Relaxed structures: amorphous SiO2/HfO2 with an oxide layer of 50% Al and 50% Sr

Each slab has the added oxide between SiO2 below and HfO2 above. Learned potentials melted, quenched and relaxed it. DFT then relaxed only its middle, for up to 12 steps.

A slab (Al4Hf24O106Si24Sr4), relaxed in r2SCAN:
162
Lattice="10.5 0 0 0 10.5 0 0 0 29" pbc="T T F"
O 3.771 7.743 5.355
O 9.585 5.311 5.458
O 9.933 0.17 5.633
O 9.465 2.635 5.582
O 1.26 6.575 5.632
O 5.697 9.625 5.636
O 1.648 9.165 5.733
O 7.476 1.032 5.996
O 9.752 8.157 6.012
O 6.062 6.858 6.126
Si 2.315 7.725 6.051
Si 5.131 8.196 6.142
Si 10.224 6.617 6.197
Si 9.016 1.282 6.349
O 4.958 1.707 6.332
Si 0.182 9.459 6.349
Si 9.757 3.975 6.387
Si 6.038 0.501 6.458
O 5.662 4.224 6.7
O 0.708 3.971 7.104
Si 4.71 3.021 7.27
O 3.136 3.356 7.298
Si 5.891 5.716 7.3
O 8.655 4.036 7.575
O 2.402 7.455 7.661
O 4.741 8.423 7.713
O 9.818 6.382 7.768
O 0.458 9.829 7.925
O 6.136 0.165 8.018
O 9.345 1.273 7.97
Si 1.774 3.389 8.169
O 4.539 5.926 8.192
O 7.151 5.95 8.289
Si 8.667 5.42 8.409
Si 3.788 7.325 8.468
O 1.317 1.88 8.6
Si 0.189 0.711 8.759
O 5.104 2.772 8.815
O 1.862 4.213 9.582
Si 6.213 0.177 9.651
O 9.144 5.353 9.967
O 3.631 7.553 10.038
O 7.729 10.288 10.023
O 4.921 9.779 10.052
O 10.302 0.172 10.239
Si 4.914 2.644 10.395
O 5.95 1.448 10.657
O 3.332 2.312 10.734
Si 2.198 3.428 11.044
Sr 1.566 6.718 11.042
Si 8.882 0.146 11.135
O 5.254 4.055 11.062
Si 4.408 8.66 11.064
O 0.817 2.888 11.632
Si 8.8 5.494 11.566
O 8.92 1.662 11.714
O 7.316 6.017 11.713
O 5.748 8.059 11.679
O 2.858 4.655 11.914
O 3.226 8.94 12.073
O 9.885 6.546 12.229
O 9.073 4.11 12.298
O 8.648 9.63 12.329
Si 9.892 2.721 12.454
Si 4.48 4.432 12.481
Si 6.273 6.868 12.639
O 5.027 5.882 12.898
O 1.486 7.395 13.319
O 4.598 3.27 13.482
Al 2.869 8.451 13.743
Si 10.464 7.034 13.751
O 7.107 7.482 13.86
Al 8.069 9.009 13.889
O 10.16 2.402 13.991
O 9.634 8.27 14.343
O 4.216 7.777 14.514
O 10.479 5.857 14.832
O 2.189 9.634 14.784
O 2.808 1.632 15.128
O 7.412 10.09 15.084
Sr 5.737 2.183 15.168
O 7.765 3.601 15.426
Si 3.064 0.138 15.719
Hf 9.44 2.893 15.796
O 4.672 10.467 15.855
O 2.598 4.408 16.014
Sr 7.744 6.007 16.121
Al 4.472 7.242 16.101
Sr 10.358 9.577 16.32
Al 2.573 2.725 16.407
O 5.3 5.683 16.396
Hf 1.198 5.805 16.55
O 9.316 1.278 16.918
O 10.268 4.36 16.936
Hf 6.495 9.854 16.921
O 3.033 6.725 16.962
O 2.233 0.07 17.119
O 8 8.273 17.078
O 4.12 2.855 17.273
O 0.573 7.497 17.349
O 5.22 8.259 17.343
O 6.651 1.424 17.404
O 1.341 2.387 17.659
Hf 3.981 4.947 17.659
O 1.775 5.003 18.495
O 7.976 5.932 18.581
Hf 8.345 1.301 18.71
O 8.726 3.438 18.666
Hf 0.355 3.641 18.816
O 0.168 9.688 18.831
O 7.717 9.957 18.816
O 5.091 10.434 18.75
Hf 4.995 1.9 18.869
O 5.516 4.278 18.871
Hf 1.594 0.616 18.963
Hf 8.243 7.947 19.063
Hf 1.284 7.995 19.199
Hf 4.583 8.578 19.322
O 2.715 9.518 19.441
Hf 7.349 4.433 19.624
O 3.119 1.811 19.737
O 10.291 1.777 19.701
O 3.163 7.112 19.729
O 6.758 2.149 19.837
O 10.025 7.195 19.843
O 6.396 7.556 19.816
O 1.279 3.296 21.418
O 4.785 3.295 21.412
O 8.283 3.296 21.415
O 1.284 8.547 21.428
O 4.786 8.547 21.428
O 8.287 8.55 21.429
O 1.283 0.769 21.615
O 4.784 0.768 21.614
O 8.284 0.768 21.622
O 1.285 6.021 21.616
O 4.785 6.021 21.611
O 8.284 6.023 21.616
Hf 3.034 1.885 21.898
Hf 6.534 1.884 21.9
Hf 10.033 1.887 21.904
Hf 3.035 7.138 21.909
Hf 6.534 7.139 21.908
Hf 10.035 7.139 21.91
Hf 1.284 4.549 23.002
Hf 4.784 4.548 22.996
Hf 8.282 4.548 23
Hf 1.284 9.803 23.01
Hf 4.783 9.802 23.011
Hf 8.284 9.8 23.015
O 6.53 0.449 23.436
O 3.034 0.452 23.432
O 10.035 0.451 23.436
O 3.035 3.256 23.367
O 6.532 3.254 23.369
O 10.03 3.256 23.375
O 3.035 5.697 23.429
O 6.532 5.695 23.429
O 10.034 5.696 23.43
O 3.034 8.509 23.382
O 6.535 8.506 23.384
O 10.037 8.508 23.385

A slab (Al4Hf24O106Si24Sr4), relaxed in r2SCAN:
162
Lattice="10.5 0 0 0 10.5 0 0 0 29" pbc="T T F"
O 0.125 0.099 5.312
O 0.422 7.996 5.37
O 2.744 9.601 5.519
O 8.546 9.056 5.616
O 8.246 1.367 5.737
Si 1.164 9.407 5.778
O 7.656 3.997 5.921
O 8.871 6.288 5.879
Si 9.131 0.048 6.019
Si 9.46 7.758 6.099
O 4.395 0.877 6.469
O 6.388 6.367 6.456
O 4.925 8.612 6.534
Si 7.792 2.586 6.726
Si 7.702 5.45 6.655
Si 3.871 9.848 6.704
O 3.899 6.18 7.176
Si 5.206 7.167 7.217
O 3.931 3.467 7.28
O 6.352 2.299 7.38
O 1.158 9.436 7.389
Si 4.771 2.083 7.512
O 9.299 10.493 7.648
O 9.624 7.905 7.735
O 8.867 2.793 7.937
Si 3.706 4.853 8.112
Si 10.282 9.322 8.196
O 7.91 5.144 8.261
O 3.472 9.816 8.292
O 2.251 5.004 8.811
O 5.641 7.363 8.782
O 4.45 1.598 9.025
Si 8.786 3.986 9.048
O 10.29 4.441 9.249
O 4.69 4.926 9.445
Si 4.09 0.096 9.561
O 10.322 9.597 9.78
Si 1.251 4.249 9.894
O 1.658 2.674 10.131
O 5.301 9.67 10.149
O 7.964 3.385 10.244
Si 5.897 8.144 10.182
O 2.952 0.335 10.667
O 7.451 8.175 10.694
Si 4.928 5.528 10.955
O 5.036 7.153 11.13
Si 1.969 1.5 11.229
Si 9.865 10.29 11.177
O 8.552 0.747 11.287
O 0.953 4.853 11.385
O 6.34 4.947 11.499
O 9.557 6.646 11.499
O 0.654 0.639 11.7
Si 7.482 3.855 11.694
O 3.706 5.155 11.942
Si 8.496 7.816 11.921
Si 10.143 5.331 12.233
O 9.521 9.074 12.191
O 8.846 4.361 12.412
O 2.644 2.093 12.536
O 6.952 2.535 12.454
Si 7.966 1.281 12.739
O 7.717 7.371 13.231
Si 3.69 5.424 13.57
O 7.286 0.19 13.749
O 9.188 1.751 13.711
O 0.156 5.372 13.775
O 5.218 5.666 14.024
O 2.538 6.533 14.008
Si 2.898 2.424 14.127
O 3.119 4.045 14.229
Sr 1.518 9.958 14.365
O 4.265 1.769 14.621
Si 1.097 6.289 14.787
O 1.618 1.923 14.947
Hf 6.676 7.058 14.876
O 0.302 7.683 14.929
Al 8.551 0.622 14.993
O 5.058 8.11 15.023
O 9.929 10.175 15.385
Sr 10.206 3.31 15.477
Sr 5.289 10.425 15.575
Sr 5.348 3.789 15.691
O 7.893 8.484 15.984
O 7.814 1.752 16.096
O 1.172 5.4 16.136
O 7.23 5.536 16.057
Al 9.722 8.572 16.051
O 2.851 8.896 16.215
Al 4.039 7.523 16.411
O 3.921 5.735 16.476
O 5.542 7.777 17.522
O 0.178 8.468 17.56
O 3.743 3.343 17.742
O 6.301 0.149 17.776
O 3.618 0.414 17.837
O 6.452 3.512 17.849
O 9.03 3.71 17.77
Hf 2.498 5.13 17.791
Hf 7.625 5.251 18.015
O 8.501 7.093 18.048
O 8.744 10.499 17.974
Hf 7.65 1.795 18.115
Hf 2.215 9.238 18.145
O 2.989 7.245 18.154
Hf 7.391 8.867 18.157
Al 2.594 1.906 18.313
O 1.343 3.249 18.277
O 1.234 0.632 18.438
O 0.788 5.634 18.997
Hf 5.01 3.632 19.35
O 6.046 5.562 19.263
Hf 4.726 7.205 19.335
Hf 10.15 7.279 19.31
Hf 4.975 0.177 19.379
Hf 10.249 3.841 19.368
Hf 10.132 10.46 19.412
O 6.172 1.864 19.656
O 9.156 1.923 19.72
O 3.577 5.267 19.717
O 6.077 8.872 19.698
O 8.864 5.34 19.841
O 0.898 8.847 19.814
O 3.567 9.061 19.775
O 3.542 1.95 19.868
O 8.768 8.867 19.858
O 4.745 0.157 21.477
O 9.998 0.158 21.489
O 4.746 3.664 21.482
O 9.997 3.661 21.49
O 4.745 7.157 21.479
O 9.998 7.155 21.489
O 2.219 0.157 21.675
O 7.47 0.158 21.679
O 2.216 3.661 21.669
O 7.471 3.659 21.679
O 2.215 7.154 21.675
O 7.47 7.159 21.681
Hf 3.335 1.91 21.957
Hf 8.588 1.908 21.97
Hf 3.336 5.408 21.962
Hf 8.588 5.41 21.973
Hf 3.333 8.906 21.959
Hf 8.586 8.909 21.971
Hf 0.753 0.156 23.07
Hf 5.996 0.157 23.064
Hf 0.754 3.657 23.071
Hf 6 3.658 23.067
Hf 0.751 7.155 23.073
Hf 5.995 7.158 23.067
O 4.703 1.909 23.431
O 9.957 1.908 23.444
O 4.702 5.417 23.44
O 9.955 5.414 23.45
O 4.702 8.909 23.432
O 9.959 8.91 23.442
O 1.9 1.91 23.486
O 7.144 1.908 23.491
O 1.9 5.403 23.493
O 7.143 5.406 23.495
O 1.901 8.905 23.492
O 7.144 8.909 23.495

A slab (Al4Hf24O106Si24Sr4), relaxed in r2SCAN:
162
Lattice="10.5 0 0 0 10.5 0 0 0 29" pbc="T T F"
O 7.008 1.477 5.369
O 7.602 4.289 5.402
O 7.91 9.407 5.455
O 3.692 1.853 5.569
O 8.846 6.849 5.628
O 3.615 4.779 5.67
O 2.352 7.379 5.745
O 5.194 10.15 5.773
O 0.074 8.82 5.978
Si 6.789 10.482 6.014
Si 7.038 2.917 6.139
O 2.514 9.981 6.071
Si 9.007 8.393 6.18
Si 3.836 0.393 6.323
Si 3.943 3.288 6.324
Si 7.943 5.652 6.275
Si 2.973 6.073 6.492
Si 1.629 8.667 6.466
O 6.534 6.389 6.587
O 5.534 3.272 6.68
O 1.665 5.462 7.244
O 8.116 2.613 7.305
O 4.109 6.675 7.498
O 2.869 3.189 7.554
O 8.678 5.124 7.639
O 6.96 10.434 7.634
O 8.649 8.45 7.779
O 3.984 0.674 7.929
O 0.127 3.354 7.857
Si 5.672 6.67 7.918
Si 1.584 4.051 8.022
O 1.655 8.47 8.092
Si 9.042 3.619 8.153
O 6.181 8.06 8.614
Si 7.398 9.168 8.555
O 5.913 5.393 8.886
Si 3.227 0.927 9.346
O 1.748 1.649 9.53
O 8.373 3.711 9.615
O 1.679 4.513 9.619
Si 2.143 8.56 9.618
O 2.868 9.961 9.81
O 7.959 9.48 9.998
Si 7.034 4.616 10.059
O 3.367 7.634 10.204
O 9.643 0.981 10.312
O 4.343 1.542 10.329
O 0.945 8.577 10.72
Si 0.632 1.481 10.758
Sr 4.208 5.181 10.846
O 6.021 3.779 10.886
O 7.679 5.882 10.861
Si 8.338 0.217 10.956
O 6.978 1.091 10.99
Si 0.919 4.482 11.098
O 5.146 9.674 11.196
Si 5.414 0.788 11.315
O 10.213 5.514 11.313
O 0.443 2.963 11.371
Si 4.146 8.418 11.538
O 1.205 0.472 11.875
Si 8.808 5.965 12.04
O 2.092 4.875 12.119
Si 1.354 9.364 12.13
O 4.912 7.2 12.172
O 8.787 7.553 12.429
O 2.898 9.005 12.437
O 8.701 10.171 12.432
O 5.085 1.286 12.799
O 0.341 8.932 13.306
Si 9.21 8.864 13.28
O 8.431 5.187 13.39
O 4.52 4.691 13.495
Al 2.856 5.185 13.618
Sr 6.284 6.649 14.011
Si 5.61 1.305 14.319
O 2.682 6.715 14.369
O 6.458 0.039 14.711
O 6.455 2.685 14.694
O 8.546 8.794 14.744
O 2.554 4.117 15.026
Hf 4.66 3.688 15.215
O 4.333 1.662 15.271
Sr 8.55 3.728 15.287
Al 7.212 9.386 15.728
O 0.06 2.34 15.934
O 5.882 5.129 15.904
Al 1.281 3.544 16.082
O 6.111 8.08 16.127
Hf 2.223 6.551 16.195
O 1.208 8.103 16.417
O 0.705 5.199 16.524
O 4.28 3.638 17.433
O 7.118 10.038 17.411
Sr 5.639 1.561 17.56
O 1.94 2.963 17.571
O 3.839 6.765 17.556
O 9.613 10.464 17.75
O 1.618 10.491 17.824
Hf 5.521 5.187 17.859
O 4.355 10.105 17.899
Hf 0.403 1.642 18.01
O 9.779 6.924 18.019
Hf 0.358 8.862 18.004
O 9.803 3.576 18.074
Hf 5.68 8.602 18.057
O 6.999 3.928 18.154
Al 0.016 5.251 18.286
O 6.653 6.688 18.514
O 1.648 5.36 19.078
Hf 3.042 3.278 19.238
O 1.818 8.483 19.348
Hf 3.001 10.421 19.307
Hf 8.231 10.444 19.278
O 7.176 1.594 19.375
Hf 8.353 3.251 19.422
Hf 8.357 7.123 19.447
Hf 3.001 6.857 19.461
O 1.782 1.705 19.639
O 7.082 8.813 19.598
O 4.28 1.712 19.709
O 9.654 1.61 19.792
O 4.322 5.124 19.753
O 9.326 5.227 19.849
O 4.353 8.471 19.833
O 9.621 8.756 19.821
O 3.169 3.408 21.482
O 8.418 3.398 21.482
O 3.168 6.917 21.485
O 8.418 6.901 21.486
O 3.168 10.415 21.488
O 8.418 10.397 21.488
O 0.447 3.405 21.684
O 5.697 3.405 21.678
O 0.445 6.91 21.685
O 5.697 6.909 21.68
O 0.447 10.408 21.684
O 5.697 10.406 21.681
Hf 4.582 1.656 21.967
Hf 9.833 1.655 21.969
Hf 4.585 5.157 21.963
Hf 9.835 5.154 21.969
Hf 4.581 8.658 21.97
Hf 9.831 8.657 21.972
Hf 1.923 3.408 23.07
Hf 7.17 3.4 23.068
Hf 1.92 6.911 23.072
Hf 7.168 6.901 23.071
Hf 1.918 10.41 23.075
Hf 7.167 10.401 23.072
O 8.462 1.649 23.44
O 3.216 1.664 23.444
O 8.467 5.145 23.441
O 3.219 5.161 23.436
O 8.462 8.646 23.446
O 3.213 8.662 23.445
O 0.772 1.66 23.5
O 6.021 1.654 23.495
O 0.778 5.16 23.495
O 6.025 5.154 23.492
O 0.771 8.662 23.501
O 6.02 8.654 23.498

A slab (Al4Hf24O106Si24Sr4), relaxed in r2SCAN:
162
Lattice="10.5 0 0 0 10.5 0 0 0 29" pbc="T T F"
O 0.666 5.363 5.337
O 9.705 2.914 5.419
O 2.442 7.147 5.706
O 10.183 0.298 5.846
O 4.953 0.424 5.777
O 7.594 1.298 5.857
O 0.193 8.203 5.943
O 2.316 9.972 5.943
Si 9.18 1.547 6.195
Si 10.303 4.247 6.152
O 4.221 5.457 6.185
Si 0.956 6.766 6.16
O 5.508 2.968 6.313
O 4.506 8.368 6.405
Si 0.749 9.684 6.409
Si 6.073 1.426 6.459
O 6.653 5.391 6.45
Si 3.874 9.891 6.48
O 9.153 5.271 6.611
Si 3.725 6.947 6.642
Si 5.353 4.503 6.83
O 0.578 3.699 7.474
Si 7.882 5.614 7.456
O 9.308 1.839 7.794
O 0.909 6.389 7.759
O 6.154 0.969 8.025
O 0.769 9.697 8.042
O 3.804 10.355 8.044
O 7.91 7.113 8.106
O 3.369 6.848 8.239
O 5.13 4.514 8.451
Si 10.492 2.656 8.569
O 7.689 4.542 8.677
O 1.204 1.643 8.947
Si 2.011 6.292 8.945
Si 4.909 0.551 8.994
Si 0.551 0.155 9.351
Si 6.306 4.713 9.574
O 2.009 4.824 9.602
Si 7.772 7.217 9.722
O 9.502 0.282 9.793
O 4.419 1.878 9.764
O 9.787 3.075 9.952
O 7.106 8.614 10.112
O 1.945 7.383 10.155
O 6.687 6.132 10.26
O 5.138 10.135 10.329
O 9.201 7.01 10.472
O 4.553 7.634 10.543
Al 9.023 1.705 10.68
O 5.822 3.829 10.806
Si 5.689 8.713 10.893
O 1.145 10.217 10.871
Si 4.68 2.728 11.145
Si 2.272 4.551 11.185
Si 3.128 7.353 11.316
O 3.125 3.229 11.376
O 7.606 1.865 11.66
O 3.163 5.772 11.798
O 0.835 4.402 11.949
Si 9.778 7.328 11.941
O 9.591 8.893 12.219
Si 0.153 10.13 12.223
Sr 3.291 0.273 12.426
O 9.729 1.008 12.353
O 0.811 6.959 12.354
O 4.967 2.009 12.518
O 3.111 8.358 12.534
O 5.983 8.667 12.481
Si 0.391 5.521 13.039
O 9.261 6.104 13.01
Si 8.156 1.279 13.056
O 1.101 10.106 13.486
O 7.603 10.362 13.555
Si 6.259 9.515 13.885
O 4.944 10.35 14.217
O 8.231 2.2 14.356
O 0.997 5.135 14.421
O 1.944 1.942 14.607
Sr 3.811 7.97 14.78
Sr 4.748 2.435 14.93
Al 1.316 0.363 15.093
O 6.492 8.435 15.079
Al 1.444 3.55 15.154
Sr 7.825 6.383 15.242
O 2.585 9.784 15.732
O 10.172 0.473 15.819
Al 9.216 1.981 15.789
O 10.274 3.399 15.837
O 3.028 4.057 15.781
O 6.265 4.575 15.759
O 8.303 2.611 17.291
O 8.156 0.03 17.448
O 4.857 0.164 17.395
O 8.45 5.267 17.414
O 8.293 8.001 17.363
O 1.155 8.098 17.449
O 4.689 8.079 17.374
Hf 6.706 4.076 17.544
O 1.246 5.297 17.533
O 1.372 2.775 17.645
O 4.834 3.016 17.559
O 1.264 0.051 17.735
Hf 2.951 4.046 17.748
Hf 6.496 9.416 17.71
Hf 3.025 9.545 17.704
Hf 10.135 4.143 17.839
Hf 10.006 9.517 17.75
O 6.335 5.717 18.721
O 3.272 5.714 18.855
Hf 1.277 6.819 18.932
Hf 8.321 6.768 18.945
Hf 4.826 1.557 19.023
Hf 8.206 1.443 19.053
Hf 1.303 1.467 19.127
Hf 4.772 6.978 19.059
O 3.129 0.433 19.244
O 6.493 0.327 19.28
O 9.936 0.389 19.27
O 10.036 5.699 19.285
O 6.635 2.903 19.442
O 3.003 8.211 19.449
O 6.548 8.208 19.411
O 9.962 8.214 19.423
O 3.075 2.923 19.532
O 9.971 2.922 19.465
O 1.278 1.797 21.149
O 4.781 1.795 21.145
O 8.28 1.799 21.144
O 1.287 7.048 21.131
O 4.781 7.046 21.142
O 8.28 7.048 21.135
O 1.286 4.323 21.334
O 4.784 4.322 21.334
O 8.284 4.326 21.332
O 1.285 9.578 21.328
O 4.786 9.574 21.341
O 8.283 9.576 21.335
Hf 3.035 3.207 21.628
Hf 6.534 3.209 21.623
Hf 10.033 3.211 21.629
Hf 3.033 8.46 21.62
Hf 6.534 8.46 21.625
Hf 10.034 8.463 21.614
Hf 1.283 0.542 22.729
Hf 4.785 0.546 22.73
Hf 8.284 0.547 22.728
Hf 1.287 5.8 22.718
Hf 4.785 5.793 22.725
Hf 8.285 5.798 22.72
O 3.033 1.839 23.104
O 6.532 1.84 23.099
O 10.027 1.843 23.106
O 3.036 4.649 23.15
O 6.535 4.647 23.148
O 10.036 4.654 23.148
O 3.028 7.091 23.095
O 6.537 7.089 23.097
O 10.035 7.094 23.085
O 3.03 9.897 23.149
O 10.036 9.899 23.145
O 6.537 9.897 23.156

A slab (Al4Hf24O106Si24Sr4), relaxed in r2SCAN:
162
Lattice="10.5 0 0 0 10.5 0 0 0 29" pbc="T T F"
O 9.567 7.525 5.199
O 6.724 8.22 5.178
O 1.742 6.793 5.655
O 4.538 7.1 5.699
Si 8.147 7.855 5.967
Si 5.357 8.448 6.116
Si 0.199 6.823 6.178
O 7.968 3.675 6.348
O 10.166 5.298 6.427
Si 3.17 6.574 6.427
O 4.016 9.436 6.458
O 6.979 1.038 6.64
O 5.403 3.307 6.628
O 3.407 5.007 6.679
O 8.493 9.266 6.749
O 7.877 6.436 6.812
Si 6.842 2.643 6.976
Si 8.683 5.002 7.033
O 6.141 8.973 7.473
Si 7.304 10.127 7.461
Si 4.506 4.257 7.595
O 0.11 7.643 7.579
O 3.148 7.397 7.832
Si 3.329 9.028 7.907
O 1.824 9.548 8.156
O 5.345 5.358 8.508
O 6.963 2.756 8.586
O 3.683 3.305 8.606
O 8.854 4.557 8.607
Si 0.592 8.653 8.743
O 7.638 0.006 8.988
O 9.391 1.949 9.233
O 4.172 9.455 9.223
O 10.077 9.801 9.227
Si 8.348 3.21 9.403
Si 9.042 0.414 9.675
Si 5.274 6.048 9.989
O 6.842 6.418 9.963
O 0.955 7.76 10.074
Si 3.662 3.569 10.2
O 2.094 3.921 10.378
O 4.444 7.348 10.603
Si 4.128 8.958 10.749
O 4.58 4.795 10.771
O 9.346 6.499 10.934
O 8.21 3.412 11.042
O 8.879 0.332 11.246
O 4.014 2.353 11.222
Si 7.78 6.818 11.201
Si 0.304 7.05 11.39
O 7.627 8.428 11.385
O 5.316 9.758 11.506
O 2.778 9.442 11.565
Si 1.462 4.224 11.804
O 0.132 3.374 11.976
O 1.204 5.799 11.952
Si 6.58 9.228 12.32
O 7.136 6.039 12.408
O 0.508 0.268 12.521
Si 9.089 3.312 12.45
O 0.202 7.974 12.692
Si 9.313 0.305 12.804
Si 3.7 2.49 12.818
Si 2.027 10.285 12.755
O 2.539 3.716 12.972
O 2.901 1.118 13.236
O 7.498 10.305 13.161
O 9.019 1.873 13.278
O 8.858 4.392 13.62
O 6.162 8.365 13.63
O 4.92 2.759 13.797
Al 7.732 5.699 13.968
O 2.085 9.459 14.145
Al 10.133 8.191 14.303
O 9.423 9.84 14.277
O 8.58 7.309 14.46
Al 7.644 8.937 14.525
O 6.332 5.191 14.884
O 2.82 6.899 14.886
Al 5.507 3.662 15.235
Sr 1.718 4.813 15.228
Si 2.259 8.321 15.316
Sr 5.168 7.201 15.508
Sr 8.691 1.525 15.785
O 0.653 8.166 15.762
Sr 2.496 1.213 16.021
O 3.852 3.735 16.023
O 7.086 9.117 16.111
O 3.378 9.056 16.249
O 0.527 2.867 16.299
O 6.684 2.89 16.314
O 1.828 4.954 17.828
O 8.838 2.397 17.943
O 5.483 5.044 17.898
O 5.351 7.711 17.89
O 8.93 7.654 17.869
O 8.98 10.213 17.866
O 1.661 10.272 17.86
O 8.905 4.847 17.951
O 5.399 10.205 18.011
Hf 0.076 3.573 18.14
Hf 3.704 3.901 18.052
O 1.937 7.727 18.056
Hf 7.205 8.88 18.09
Hf 7.081 3.556 18.232
Hf 0.127 8.753 18.212
O 2.468 2.324 18.345
Hf 3.697 8.88 18.299
O 5.106 2.579 18.598
Hf 8.887 6.235 19.431
Hf 1.753 0.886 19.505
Hf 5.552 0.91 19.544
Hf 8.914 0.981 19.456
Hf 1.878 6.255 19.482
Hf 5.449 6.315 19.483
O 0.15 2.121 19.603
O 7.165 7.401 19.62
O 7.217 2.105 19.72
O 0.12 7.379 19.717
O 3.691 7.442 19.779
O 0.193 4.862 19.914
O 3.618 4.88 19.89
O 7.131 4.872 19.935
O 0.117 10.047 19.93
O 7.218 10.094 19.891
O 3.608 10.346 19.889
O 1.895 0.761 21.611
O 5.407 0.762 21.608
O 8.9 0.768 21.608
O 1.904 6.01 21.603
O 5.399 6.013 21.605
O 8.899 6.015 21.602
O 1.901 3.481 21.799
O 5.4 3.483 21.795
O 8.9 3.488 21.803
O 1.898 8.733 21.8
O 5.4 8.735 21.804
O 8.899 8.738 21.799
Hf 0.152 4.599 22.086
Hf 3.65 4.599 22.086
Hf 7.149 4.601 22.085
Hf 3.649 9.847 22.091
Hf 0.149 9.853 22.092
Hf 7.15 9.853 22.093
Hf 1.899 2.014 23.194
Hf 5.401 2.015 23.19
Hf 8.9 2.015 23.194
Hf 1.899 7.261 23.189
Hf 5.399 7.262 23.192
Hf 8.899 7.265 23.187
O 0.147 0.72 23.569
O 3.652 0.718 23.56
O 7.154 0.721 23.568
O 0.151 3.162 23.617
O 3.651 3.16 23.616
O 7.147 3.163 23.614
O 0.152 5.969 23.557
O 3.65 5.966 23.561
O 7.149 5.97 23.56
O 0.148 8.41 23.616
O 3.646 8.409 23.619
O 7.15 8.411 23.617

A slab (Al4Hf24O106Si24Sr4), relaxed in r2SCAN:
162
Lattice="10.5 0 0 0 10.5 0 0 0 29" pbc="T T F"
O 8.241 4.316 5.249
O 5.349 4.508 5.382
O 0.232 5.026 5.369
O 10.277 2.437 5.771
O 2.716 5.594 5.782
O 0.695 7.567 5.839
Si 9.689 3.949 5.955
O 0.072 10.287 6.017
Si 6.854 4.629 6.064
O 8.18 1.117 6.211
Si 1.188 6.043 6.186
O 2.595 9.152 6.198
Si 3.985 4.705 6.308
O 5.634 1.477 6.431
O 3.477 3.138 6.546
Si 0.996 9.025 6.505
Si 9.772 1.103 6.569
O 6.851 6.189 6.574
O 5.046 8.304 7.01
Si 7.044 1.832 7.126
Si 4.295 1.884 7.243
O 6.988 3.467 7.215
Si 3.743 9.258 7.347
Si 5.669 6.847 7.513
O 3.729 0.395 7.561
O 9.613 4.097 7.582
O 4.532 5.652 7.558
O 0.929 5.877 7.797
O 0.747 9.041 8.116
O 9.845 1.242 8.22
O 7.288 1.22 8.622
O 4.702 2.615 8.628
Si 10.188 5.199 8.62
O 3.22 8.6 8.74
O 8.946 6.193 8.905
O 6.398 7.083 8.938
Si 8.717 1.488 9.375
Si 1.707 8.681 9.357
O 2.903 4.202 9.655
Si 7.568 6.324 9.759
Si 4.274 3.438 9.938
O 8.824 2.99 9.973
O 0.35 4.57 9.956
O 1.237 7.31 10.073
O 7.063 4.816 10.172
O 1.626 9.794 10.521
O 8.659 0.575 10.723
Si 1.701 4.237 10.802
Si 7.994 3.828 11.093
O 7.92 7.147 11.082
O 4.992 3.526 11.279
O 1.828 2.87 11.597
O 3.985 9.806 11.574
Si 1.215 6.943 11.658
O 1.908 5.491 11.827
Si 2.409 9.581 11.942
Si 7.797 0.99 12.039
O 6.427 0.149 12.137
O 7.434 2.6 12.06
O 8.695 4.846 12.136
O 10.249 6.95 12.288
Si 8.678 6.502 12.399
O 2.151 8.024 12.432
Si 4.879 0.076 12.684
O 1.944 0.078 13.066
O 4.298 1.524 13.066
O 8.597 0.61 13.397
Hf 2.24 2.066 13.439
O 7.939 7.019 13.67
O 0.284 2.18 13.827
Sr 5.523 3.404 13.999
O 4.907 9.675 14.022
O 3.1 3.685 14.346
Si 9.651 1.295 14.489
Sr 7.264 9.049 14.562
O 10.169 0.013 15.35
Sr 2.375 6.487 15.37
O 8.793 2.229 15.486
O 2.577 1.401 15.586
O 10.456 7.581 15.554
O 2.342 8.976 15.722
O 9.096 5.325 15.768
Hf 3.954 10.206 15.791
Al 0.616 9.152 15.956
O 5.319 1.311 16.134
Al 8.502 3.785 16.23
Hf 2.822 3.331 16.347
O 6.765 4.026 16.267
O 1.282 4.606 16.348
Si 9.295 6.778 16.384
O 5.516 8.965 16.45
O 4.115 4.9 16.549
O 7.967 7.718 16.536
Al 6.52 8.039 17.483
Sr 0.037 1.248 17.592
O 0.274 9.331 17.711
O 9.357 3.473 17.793
Hf 5.638 4.44 17.806
O 9.875 6.581 17.942
O 3.862 10.356 17.896
Hf 5.599 1.106 18.046
O 5.665 6.559 18.043
O 1.568 2.926 18.083
O 4.155 2.872 18.074
O 1.802 6.615 18.084
O 7.337 0.108 18.207
Hf 0.61 4.817 18.279
O 6.627 2.712 18.729
Al 0.493 7.896 18.725
O 7.191 8.263 19.197
O 7.364 4.998 19.274
Hf 2.852 2.694 19.622
Hf 8.413 3.244 19.569
Hf 3.147 6.519 19.604
Hf 8.489 9.841 19.627
O 1.794 0.976 19.718
O 2.163 4.705 19.731
Hf 3.03 9.976 19.652
O 1.956 8.279 19.802
O 9.284 1.247 19.919
Hf 6.472 6.558 19.939
O 4.766 5.141 20.015
O 9.82 8.402 20.045
O 4.433 1.16 20.079
O 9.917 4.526 20.087
O 4.569 8.037 20.125
O 3.197 2.993 21.721
O 8.446 2.986 21.722
O 3.196 6.488 21.721
O 8.445 6.49 21.721
O 3.195 9.986 21.72
O 8.445 9.989 21.722
O 0.476 2.987 21.917
O 5.725 2.988 21.919
O 0.474 6.484 21.918
O 5.724 6.489 21.916
O 0.472 9.986 21.918
O 5.725 9.989 21.918
Hf 4.613 1.237 22.202
Hf 9.861 1.238 22.204
Hf 4.611 4.739 22.204
Hf 9.861 4.735 22.204
Hf 4.611 8.239 22.203
Hf 9.86 8.235 22.203
Hf 1.949 2.987 23.308
Hf 7.198 2.987 23.308
Hf 1.948 6.485 23.308
Hf 7.197 6.488 23.306
Hf 1.947 9.986 23.305
Hf 7.199 9.988 23.309
O 0.804 1.238 23.73
O 3.245 1.239 23.673
O 6.053 1.237 23.733
O 8.495 1.241 23.679
O 0.802 4.736 23.734
O 3.245 4.741 23.68
O 6.051 4.739 23.731
O 8.492 4.739 23.676
O 0.804 8.236 23.728
O 3.246 8.237 23.678
O 6.054 8.24 23.73
O 8.496 8.238 23.68
